Relaxed structures: amorphous Si72N28 at 2.428 g/cm³

A learned potential made each cell by melting and quenching, and DFT then relaxed it at 0 K.

A cell of the glass, at a fixed density (28 N and 72 Si atoms), relaxed in r2SCAN+rVV10:
100
Lattice="11.8195 0 0 0 11.8195 0 0 0 11.8195" pbc="T T T"
N 9.111 3.623 0.136
Si 5.94 10.86 0.148
N 9.008 0.628 0.277
Si 0.641 8.19 0.385
Si 5.656 5.833 0.53
Si 8.623 5.212 0.747
Si 8.553 2.2 0.94
N 6.821 2.195 0.956
Si 2.644 2.788 1.057
Si 2.178 10.901 1.06
Si 8.068 11.119 1.14
Si 0.743 4.02 1.151
Si 4.142 9.665 1.245
N 7 4.991 1.267
Si 1.828 6.014 1.92
Si 6.448 3.529 2.087
N 9.726 5.432 2.083
Si 2.177 0.933 2.303
N 11.557 3.18 2.279
Si 0.725 9.529 2.364
Si 4.218 3.644 2.49
Si 4.171 5.985 2.506
Si 9.036 9.324 2.538
N 8.949 2.645 2.612
Si 10.14 3.946 2.9
N 10.654 0.581 3.048
Si 0.189 1.679 3.094
Si 9.962 6.865 3.106
Si 10.778 10.692 3.384
Si 7.386 11.701 3.361
Si 9.204 1.285 3.695
Si 4.631 9.668 3.73
Si 3.726 1.747 3.78
Si 0.541 6.606 3.922
Si 7.03 9.437 4.122
N 8.877 6.551 4.432
Si 6.614 3.975 4.519
Si 5.299 0.141 4.578
N 10.465 4.29 4.622
Si 5.422 6.024 4.584
Si 1.076 8.766 4.627
N 0.502 2.144 4.779
Si 2.108 2.789 5.12
Si 7.466 7.353 5.074
N 9.552 1.834 5.28
Si 10.944 2.831 5.533
Si 9.309 5.258 5.515
Si 1.724 5.08 5.647
Si 3.242 8.678 5.598
Si 11.319 10.319 5.618
Si 6.006 2.077 5.717
N 7.978 4.161 5.695
Si 8.196 2.465 6.173
Si 3.715 6.288 6.232
Si 6.463 10.488 6.307
Si 9.185 9.984 6.48
N 7.985 11.237 6.818
N 9.639 6.077 7.07
Si 3.019 2.301 7.211
N 11.133 3.213 7.214
Si 8.363 7.314 7.286
Si 5.193 3.018 7.686
Si 0.771 4.114 7.744
Si 3.378 9.818 7.739
N 8.679 2.011 7.783
N 8.952 8.893 7.806
Si 3.854 0.303 8.192
Si 8.028 0.466 8.218
Si 4.894 5.307 8.208
Si 5.57 9.061 8.16
N 1.81 2.858 8.425
Si 10.001 2.776 8.486
Si 6.528 6.884 8.643
Si 10.316 5.732 8.651
N 0.252 5.414 8.81
Si 5.935 1.189 9.065
N 9.732 4.259 9.317
N 9.07 11.429 9.338
Si 8.748 9.697 9.374
Si 1.85 9.524 9.55
Si 2.345 1.636 9.595
N 10.407 1.981 10.006
Si 6.6 9.445 10.247
N 9.918 8.918 10.368
Si 0.609 5.608 10.523
Si 9.984 7.183 10.545
Si 9.975 0.432 10.602
Si 4.406 4.815 10.563
Si 11.491 9.59 10.639
Si 1.327 11.586 10.704
Si 10.326 3.541 10.784
N 11.399 11.309 10.813
Si 3.889 2.589 11.025
Si 6.986 7.211 10.953
N 11.542 6.935 11.27
N 11.811 4.199 11.376
Si 2.673 6.118 11.359
Si 2.882 8.411 11.364
Si 5.815 1.379 11.533
N 8.615 6.584 11.469

A cell of the glass, at a fixed density (28 N and 72 Si atoms), relaxed in r2SCAN+rVV10:
100
Lattice="11.8195 0 0 0 11.8195 0 0 0 11.8195" pbc="T T T"
Si 1.095 6.907 0.008
Si 11.338 1.32 0.148
Si 0.482 9.174 0.331
Si 7.473 4.988 0.414
Si 9.491 6.16 0.574
Si 8.183 2.789 0.807
N 4.366 0.257 1.107
Si 2.982 1.395 1.24
Si 2.863 4.455 1.248
N 8.084 9.177 1.206
Si 5.086 6.741 1.275
Si 6.406 9.501 1.54
N 6.442 5.67 1.635
N 3.61 2.963 1.799
N 3.713 5.882 1.907
Si 0.841 5.501 2.009
N 5.474 8.182 2.232
Si 11.234 8.181 2.18
Si 0.147 1.113 2.48
Si 9.231 9.42 2.537
N 1.921 0.905 2.623
Si 10.414 5.041 2.59
Si 5.257 0.225 2.683
N 6.483 10.854 2.676
N 5.861 1.868 3.056
Si 7.481 2.61 3.079
Si 4.546 2.994 3.283
Si 6.618 5.182 3.348
Si 10.378 11.405 3.441
Si 10.982 2.947 3.681
Si 3.716 5.703 3.673
N 5.042 4.555 3.823
Si 5.499 7.912 3.967
N 8.238 9.138 3.962
N 4.149 11.625 4.035
Si 2.762 0.869 4.188
Si 9.25 1.54 4.348
Si 1.514 5.509 4.32
N 6.791 6.734 4.282
Si 7.03 10.335 4.308
N 3.497 2.426 4.521
N 4.034 7.205 4.459
Si 11.713 7.926 4.477
Si 10.028 6.313 4.695
N 5.647 9.39 4.861
N 1.362 7.154 5.01
Si 8.133 7.673 4.971
Si 11.332 10.108 5.261
Si 4.329 10.434 5.337
Si 2.838 7.863 5.533
N 2.828 9.589 5.481
Si 0.407 3.779 5.575
N 1.902 0.505 5.67
Si 3.932 2.635 6.232
Si 1.603 10.652 6.209
Si 7.289 11.666 6.4
Si 8.978 1.47 6.705
Si 1.73 1.996 6.693
Si 10.5 5.067 6.677
Si 5.318 0.896 7.001
N 4.495 11.092 6.994
N 3.183 7.349 7.171
Si 8.074 9.032 7.241
Si 10.207 10.127 7.269
Si 8.694 3.728 7.433
Si 4.808 4.397 7.551
N 6.971 10.363 7.632
Si 2.986 5.767 7.816
Si 6.968 5.351 7.946
N 1.5 5.101 8.058
Si 10.507 0.503 8.329
Si 5.358 10.404 8.39
Si 1.667 9.837 8.649
Si 10.37 6.553 8.675
Si 3.355 8.217 8.685
Si 11.357 8.748 8.748
Si 0.763 1.796 8.843
Si 8.015 7.341 8.824
N 4.962 8.841 9.104
Si 5.749 1.166 9.414
Si 1.071 4.157 9.394
Si 4.833 3.307 9.694
Si 8.764 3.251 9.737
N 5.003 11.467 9.804
Si 6.795 4.505 10.131
N 7.403 7.989 10.404
Si 9.821 0.03 10.593
Si 3.251 6.67 10.602
Si 5.726 8.43 10.648
Si 7.826 1.338 10.692
Si 3.001 4.318 10.74
Si 11.221 5.551 10.729
Si 10.43 9.545 10.763
Si 2.138 10.534 10.939
Si 1.616 1.014 11.023
N 4.78 7.158 11.414
Si 10.258 3.372 11.539
Si 4.466 10.977 11.464
Si 8.665 8.274 11.64
N 5.66 9.766 11.809

A cell of the glass, at a fixed density (28 N and 72 Si atoms), relaxed in r2SCAN+rVV10:
100
Lattice="11.8195 0 0 0 11.8195 0 0 0 11.8195" pbc="T T T"
Si 11.073 1.822 0.008
N 3.985 5.494 0.148
Si 7.25 6.116 0.273
N 2.551 9.705 0.915
Si 5.012 11.35 1.039
N 1.854 7.024 1.244
N 10.986 5.836 1.276
Si 2.655 11.433 1.423
Si 6.629 1.212 1.544
N 4.436 7.842 1.649
N 6.305 5.884 1.734
Si 4.58 6.094 1.716
Si 9.293 6.234 1.725
Si 8.087 9.228 1.781
Si 2.791 8.324 1.933
Si 5.629 9.099 1.93
Si 10.533 0.77 2.13
Si 0.586 6.259 2.197
Si 11.404 10.347 2.218
N 9.188 7.904 2.271
Si 8.378 0.257 2.883
N 8.67 5.226 3.073
N 3.765 5.404 3.188
N 8.074 10.344 3.167
Si 6.959 5.446 3.285
N 0.056 7.407 3.347
Si 10.473 8.494 3.348
Si 1.371 11.375 3.435
Si 6.029 2.387 3.579
N 5.495 9.367 3.648
Si 2.094 5.058 3.689
N 2.632 8.429 3.669
Si 9.48 3.812 3.839
N 6.054 4.076 3.88
Si 11.804 1.315 4.089
Si 1.904 2.744 4.372
N 6.096 6.428 4.437
Si 3.971 1.551 4.455
Si 1.281 7.668 4.546
Si 4.011 9.161 4.533
Si 6.925 9.962 4.45
Si 4.876 5.177 4.56
Si 7.899 1.606 4.794
Si 3.118 11.214 5.011
N 1.826 6.093 5.125
N 7.373 8.677 5.534
Si 6.114 7.511 5.745
Si 10.48 8.374 5.719
N 0.469 8.589 5.762
N 4.514 8.264 5.931
Si 6.679 11.736 5.944
Si 10.098 4.393 6.162
N 4.241 5.059 6.212
Si 4.503 0.477 6.508
Si 11.384 0.512 6.538
Si 1.299 2.125 6.571
Si 2.646 5.801 6.663
Si 8.628 2.687 6.875
Si 8.492 9.032 6.866
Si 9.898 6.505 7.12
N 6.396 6.616 7.204
Si 3.446 7.916 7.309
Si 1.241 8.884 7.326
Si 0.187 3.928 7.431
Si 5.39 5.241 7.62
N 1.594 4.994 7.828
Si 7.85 11.025 7.878
Si 0.968 11.098 8.032
Si 9.533 0.844 8.095
Si 6.82 3.439 8.115
Si 7.829 7.118 8.142
Si 2.4 1.169 8.371
Si 11.509 7.526 8.572
Si 4.486 0.257 8.798
N 11.639 3.792 9.152
N 4.562 5.585 9.184
Si 4.426 7.36 9.438
Si 1.412 4.466 9.545
Si 5.672 2.015 9.622
Si 7.126 10.017 9.987
Si 2.749 2.621 10.191
Si 7.888 3.811 10.219
Si 6.755 7.725 10.189
N 4.463 3.059 10.423
Si 10.429 3.84 10.444
Si 0.989 10.807 10.355
Si 10.459 7.88 10.537
Si 9.455 0.634 10.591
N 3.096 7.721 10.588
Si 4.899 10.647 10.596
Si 4.934 4.718 10.695
N 1.188 5.532 10.917
N 6.681 4.837 11.045
Si 2.881 9.422 11.001
Si 7.437 1.72 11.168
Si 11.274 5.799 11.341
Si 1.528 0.999 11.525
Si 8.969 10.264 11.508
Si 2.514 6.415 11.584
Si 11.334 9.643 11.76

A cell of the glass, at a fixed density (28 N and 72 Si atoms), relaxed in r2SCAN+rVV10:
100
Lattice="11.8195 0 0 0 11.8195 0 0 0 11.8195" pbc="T T T"
Si 7.277 0.945 0.101
Si 1.467 2.742 0.075
N 0.93 7.673 0.131
Si 7.131 4.012 0.293
Si 7.92 6.136 0.266
Si 2.048 6.377 0.552
N 3.09 11.706 0.599
Si 10.175 5.648 0.782
Si 4.406 6.563 0.778
Si 0.819 9.214 0.836
Si 3.588 10.059 1.195
N 9.079 8.616 1.287
N 2.381 2.577 1.57
Si 7.663 7.75 1.941
N 2.127 9.513 1.919
Si 6.39 9.809 1.886
Si 2.841 0.943 1.985
N 11.498 9.832 2.034
Si 9.828 9.73 2.417
Si 8 11.474 2.429
N 4.766 10.155 2.501
Si 7.359 4.04 2.738
Si 1.382 6.001 2.746
N 1.437 0.292 2.809
Si 2.111 3.746 2.869
Si 1.059 10.429 2.947
Si 10.754 5.835 2.991
Si 4.903 6.723 3.109
N 4.136 0.936 3.196
Si 8.373 6.178 3.526
N 0.693 3.007 3.627
Si 5.166 4.508 3.716
N 3.637 3.631 3.768
Si 4.669 11.231 3.903
Si 0.973 1.379 4.072
Si 2.9 7.126 4.257
Si 11.27 4.01 4.351
Si 3.81 2.088 4.501
Si 8.963 3.193 4.452
N 1.042 9.959 4.605
Si 6.919 11.425 4.698
N 11.437 0.627 4.792
Si 6.61 7.142 4.788
Si 9.753 9.101 4.877
N 2.311 1.509 5.167
N 3.567 10.774 5.241
Si 2.569 9.287 5.306
Si 10.244 1.629 5.547
Si 7.516 9.213 5.568
Si 0.107 10.993 5.618
Si 5.999 5.121 5.813
Si 0.323 5.443 6.069
N 10.45 10.312 6.092
Si 2.76 0.227 6.226
Si 2.643 5.945 6.315
Si 10.663 7.346 6.305
Si 8.066 4.206 6.424
Si 4.831 2.156 6.688
Si 6.911 0.986 6.794
N 1.263 11.452 6.845
Si 4.401 4.541 7.352
Si 2.34 8.002 7.375
N 3.707 1.003 7.466
Si 9.174 5.931 7.47
Si 10.448 9.395 7.598
Si 10.585 2.213 7.811
Si 11.019 4.543 7.866
Si 7.949 9.162 7.937
Si 8.266 2.486 8.108
Si 0.768 11.63 8.452
Si 7.159 11.332 8.581
N 11.569 10.211 8.705
N 11.557 1.188 8.847
Si 7.613 6.981 8.992
Si 5.419 5.856 9.141
Si 3.555 1 9.194
Si 3.562 7.385 9.309
N 2.185 11.786 9.531
Si 0.08 5.369 9.759
Si 2.316 5.473 10.128
Si 5.602 0.106 10.331
Si 3.237 3.29 10.364
Si 11.221 10.109 10.376
Si 8.5 11.434 10.524
Si 11.079 1.174 10.563
Si 8.409 2.665 10.663
N 8.135 7.134 10.67
N 10.49 8.623 10.742
N 7.908 9.815 10.844
N 10.219 11.483 10.781
N 10.156 2.574 10.955
Si 11.319 7.131 11.139
Si 5.055 4.623 11.216
Si 1.785 11.68 11.237
Si 4.39 8.496 11.273
Si 6.212 9.889 11.337
N 0.838 10.269 11.305
Si 8.899 8.552 11.361
N 0.724 1.201 11.499
Si 11.232 3.911 11.478

A cell of the glass, at a fixed density (28 N and 72 Si atoms), relaxed in r2SCAN+rVV10:
100
Lattice="11.8195 0 0 0 11.8195 0 0 0 11.8195" pbc="T T T"
Si 10.191 4.485 0.024
N 6.296 5.096 0.238
N 0.1 4.199 0.327
Si 0.61 10.589 0.376
N 9.607 0.445 0.703
N 2.046 11.597 0.787
Si 7.131 10.563 0.933
Si 0.501 2.639 0.963
N 4.96 2.633 1.016
Si 8.218 1.461 1.099
Si 1.386 7.108 1.136
Si 5.241 0.909 1.196
Si 3.497 3.595 1.301
Si 5.559 7.996 1.253
N 6.899 0.399 1.43
Si 8.984 8.199 1.53
N 5.756 9.72 1.541
N 8.599 9.935 1.62
N 11.381 10.076 1.683
N 2.113 2.693 1.759
Si 9.911 11.026 1.899
Si 6.716 5.118 1.976
Si 8.837 4.181 2.236
Si 3.508 7.254 2.153
Si 11.306 8.361 2.189
N 8.856 2.43 2.375
Si 2.696 11.461 2.384
N 4.372 0.147 2.463
N 11.683 2.159 2.514
Si 7.256 7.182 2.729
Si 4.528 5.05 2.956
Si 5.049 10.434 2.996
Si 3.059 9.265 3.243
Si 10.173 1.816 3.294
Si 1.456 2.165 3.295
N 9.94 0.065 3.412
N 1.934 0.532 3.691
Si 11.316 8.664 4.503
Si 9.51 4.495 4.635
Si 3.998 6.638 4.552
N 10.198 2.824 4.753
Si 6.175 7.65 4.754
Si 10.103 10.881 4.858
Si 6.177 9.995 4.957
Si 1.752 9.261 5.097
Si 1.942 11.632 5.321
Si 1.682 3.42 5.401
Si 10.904 6.614 5.746
Si 11.348 2.464 6.039
Si 8.053 10.895 6.057
Si 11.638 0.114 6.195
Si 1.098 5.521 6.321
Si 7.894 4.841 6.358
Si 2.163 7.59 6.678
Si 6.059 3.169 6.785
Si 7.07 7.014 6.89
Si 3.466 2.981 7.053
Si 5.37 9.662 7.137
Si 3.217 0.635 7.204
Si 7.156 1.045 7.303
Si 11.772 8.038 7.634
Si 7.637 9.184 7.679
Si 11.575 10.406 8.006
Si 10.634 3.055 8.143
Si 3.925 8.095 8.178
Si 5.265 11.704 8.198
Si 9.095 4.813 8.462
N 3.012 3.871 8.571
Si 1.392 4.57 8.558
Si 1.582 11.661 8.74
Si 9.016 1.423 8.811
Si 5.601 6.466 8.801
N 0.395 3.158 8.941
Si 6.126 4.12 8.911
Si 9.916 11.204 9.437
N 7.792 4.151 9.481
Si 0.254 7.165 9.775
Si 0.972 1.83 9.89
N 1.268 5.705 9.879
Si 8.173 9.676 9.965
N 2.637 11.013 9.963
Si 3.417 9.417 10.107
N 5.233 3.312 10.172
Si 3.511 3.353 10.185
Si 9.998 6.226 10.226
Si 5.356 10.875 10.448
N 2.633 1.885 10.492
Si 8.648 3.025 10.517
N 6.959 10.459 10.996
Si 8.469 7.648 11.106
Si 2.988 0.334 11.216
Si 6.32 6.667 11.178
Si 1.471 8.632 11.216
Si 10.884 0.266 11.344
N 0.059 1.686 11.366
N 4.667 0.218 11.54
N 2.975 4.337 11.584
Si 1.433 5.194 11.557
N 7.532 2.532 11.744
Si 6.04 3.408 11.694

A cell of the glass, at a fixed density (28 N and 72 Si atoms), relaxed in r2SCAN+rVV10:
100
Lattice="11.8195 0 0 0 11.8195 0 0 0 11.8195" pbc="T T T"
Si 9.874 8.903 0.059
Si 5.688 7.865 0.209
Si 7.962 11.735 0.197
Si 6.756 5.664 0.35
Si 7.57 9.422 0.587
N 1.759 6.91 0.794
Si 6.85 1.883 0.898
Si 2.676 8.432 0.883
Si 1.397 11.184 0.879
Si 10.862 10.833 0.976
N 9.496 0.137 1.097
Si 10.209 6.843 1.145
N 10.849 2.569 1.234
N 4.401 8.189 1.4
Si 0.76 2.929 1.475
Si 4.699 1.052 1.621
N 1.743 9.634 1.724
Si 9.658 1.59 2.033
N 8.106 2.406 2.012
Si 0.572 6.553 2.004
Si 2.321 1.229 2.126
Si 7.356 5.737 2.623
N 11.026 10.273 2.709
Si 7.087 9.84 2.81
Si 5.016 8.452 3.073
Si 0.698 9.442 3.114
Si 5.205 11.181 3.223
Si 7.792 3.559 3.278
Si 9.318 6.739 3.307
N 0.652 7.72 3.282
Si 0.755 4.436 3.365
N 10.088 1.043 3.622
N 4.118 9.85 3.659
N 8.219 10.768 3.838
Si 9.96 11.118 3.765
N 4.69 7.087 4.141
Si 10.395 4.81 4.209
N 9.229 3.519 4.312
Si 5.69 3.487 4.429
Si 5.933 5.868 4.42
Si 2.521 1.412 4.497
Si 1.178 6.638 4.568
N 1.377 10.039 4.606
N 5.707 0.043 4.771
Si 9.633 1.981 5.024
Si 3.038 9.648 5.004
Si 2.273 3.734 5.229
Si 3.332 7.328 5.218
Si 7.385 11.606 5.186
N 1.078 0.849 5.334
N 10.591 10.843 5.331
N 8.081 1.342 5.597
Si 9.421 7.631 5.578
Si 0.468 11.102 5.639
Si 4.291 0.359 5.805
Si 11.184 6.129 6.003
Si 6.893 2.552 6.248
Si 7.527 6.306 6.19
Si 0.752 2.213 6.342
N 10.799 2.303 6.317
Si 9.67 9.868 6.44
N 3.571 10.623 6.364
Si 7.335 9.806 6.721
Si 8.171 4.264 7.283
N 0.578 10.904 7.341
Si 3.801 6.872 7.416
Si 5.263 1.544 7.629
Si 10.261 3.241 7.718
N 1.482 1.847 7.979
Si 11.728 5.156 8.039
Si 6.163 6.657 8.046
Si 3.638 10.08 8.018
Si 6.381 11.447 8.245
N 3.298 8.374 8.282
Si 11.026 10.305 8.276
Si 1.249 0.161 8.541
Si 2.337 5.325 8.501
N 5.234 10.19 8.698
Si 8.249 9.602 9.017
Si 2.259 2.979 9.144
N 2.624 11.054 9.075
Si 6.061 8.705 9.181
Si 7.248 4.851 9.351
Si 9.878 1.792 9.594
Si 10.276 8.507 9.602
Si 8.168 0.094 9.729
Si 4.429 2.159 9.856
Si 10.927 6.33 9.92
Si 3.366 7.893 9.946
N 2.543 6.353 9.984
Si 11.291 0.005 10.084
N 5.058 7.989 10.433
Si 2.793 10.746 10.793
Si 6.146 3.538 11.015
Si 0.939 3.735 11.081
Si 1.27 6.088 11.125
N 2.68 9.005 11.061
Si 4.689 0.218 11.233
Si 10.424 3.246 11.442
Si 9.195 5.336 11.354
